Relaxed crystal structures

LiMg2SbTe (P3m1), relaxed in r2SCAN+rVV10:
{"group": "P3m1", "cell": {"a": 4.486, "c": 7.175}, "sites": [["Mg", "1a", 0, 0, 0], ["Li", "1b", "1/3", "2/3", 0.3775], ["Mg", "1c", "2/3", "1/3", 0.6412], ["Sb", "1b", "1/3", "2/3", 0.7848], ["Te", "1c", "2/3", "1/3", 0.2441]]}

Na2HfSb2 (P-3m1), relaxed in r2SCAN:
{"group": "P-3m1", "cell": {"a": 4.426, "c": 8.099}, "sites": [["Hf", "1a", 0, 0, 0], ["Na", "2d", "1/3", "2/3", 0.3789], ["Sb", "2d", "1/3", "2/3", 0.8087]]}

LiBa2SbTe (P-6m2), relaxed in r2SCAN+rVV10:
{"group": "P-6m2", "cell": {"a": 4.878, "c": 8.851}, "sites": [["Ba", "2g", 0, 0, 0.2612], ["Sb", "1c", "1/3", "2/3", 0], ["Li", "1e", "2/3", "1/3", 0], ["Te", "1f", "2/3", "1/3", 0.5]]}

BaMg2Sb2 (I4/mmm), relaxed in r2SCAN:
{"group": "I4/mmm", "cell": {"a": 4.572, "c": 14.822}, "sites": [["Ba", "2a", 0, 0, 0], ["Mg", "4d", 0, 0.5, 0.25], ["Sb", "4e", 0, 0, 0.3676]]}

LiBaAlSb2 (I-4m2), relaxed in r2SCAN:
{"group": "I-4m2", "cell": {"a": 4.393, "c": 14.588}, "sites": [["Ba", "2a", 0, 0, 0], ["Li", "2c", 0, 0.5, 0.25], ["Al", "2d", 0, 0.5, 0.75], ["Sb", "4e", 0, 0, 0.3637]]}

LiSrAlSb2 (I-4m2), relaxed in r2SCAN+rVV10:
{"group": "I-4m2", "cell": {"a": 4.291, "c": 14.254}, "sites": [["Sr", "2a", 0, 0, 0], ["Li", "2c", 0, 0.5, 0.25], ["Al", "2d", 0, 0.5, 0.75], ["Sb", "4e", 0, 0, 0.369]]}

NaYMgSb2 (P3m1), relaxed in r2SCAN+rVV10:
{"group": "P3m1", "cell": {"a": 4.655, "c": 7.519}, "sites": [["Y", "1a", 0, 0, 0], ["Na", "1b", "1/3", "2/3", 0.358], ["Mg", "1c", "2/3", "1/3", 0.6125], ["Sb", "1b", "1/3", "2/3", 0.7613], ["Sb", "1c", "2/3", "1/3", 0.2134]]}
